Relaxed surfaces of Mg2B (P-3m1)

Miller indices refer to the conventional cell with roughly a = 3.1 Å, c = 11.2 Å. A slab's termination, or an adsorbate's site, needn't be the most stable one. Unless it was free, the lattice is the bulk crystal's, which may come from another functional.

A (0001) slab with H added as an adsorbate (B8HMg16), relaxed in r2SCAN with the first 8 atoms held:
25
Lattice="6.2837 0 0 -3.1418 5.4418 0 0 0 22.8134" pbc="T T F"
Mg 0 1.814 5.846
Mg 3.142 1.814 5.846
Mg -1.571 4.535 5.846
Mg 1.571 4.535 5.846
Mg 1.571 0.907 8.497
Mg 4.713 0.907 8.497
Mg 0 3.628 8.497
Mg 3.142 3.628 8.497
Mg -1.571 2.721 11.148
Mg 1.571 2.722 11.116
Mg 0.001 5.441 11.116
Mg 3.141 5.441 11.116
B 1.571 0.907 12.733
B 4.713 0.897 12.795
B 0.008 1.809 12.801
B 3.134 1.809 12.801
B 0.009 3.633 12.795
B 3.133 3.633 12.795
B -1.571 4.544 12.801
B 1.571 4.535 12.803
Mg -1.571 2.721 14.441
Mg 0.044 0.025 14.5
Mg 3.098 0.025 14.5
Mg 1.571 2.67 14.5
H 1.571 0.907 15.495

A (0001) slab with H added as an adsorbate (B8HMg16), relaxed in r2SCAN with the first 16 atoms held:
25
Lattice="6.2837 0 0 -3.1418 5.4418 0 0 0 22.8134" pbc="T T F"
Mg 0 0 5.904
Mg 3.142 0 5.904
Mg -1.571 2.721 5.904
Mg 1.571 2.721 5.904
B 0 1.814 7.543
B 3.142 1.814 7.543
B -1.571 4.535 7.543
B 1.571 4.535 7.543
B 1.571 0.907 7.566
B 4.713 0.907 7.566
B 0 3.628 7.566
B 3.142 3.628 7.566
Mg 0 0 9.202
Mg 3.142 0 9.202
Mg -1.571 2.721 9.202
Mg 1.571 2.721 9.202
Mg 3.142 3.628 11.809
Mg 1.57 0.907 11.871
Mg 4.714 0.907 11.871
Mg 0 3.627 11.871
Mg 0 1.814 14.471
Mg 3.142 1.798 14.511
Mg -1.557 4.543 14.511
Mg 1.557 4.543 14.511
H 3.142 3.628 15.237
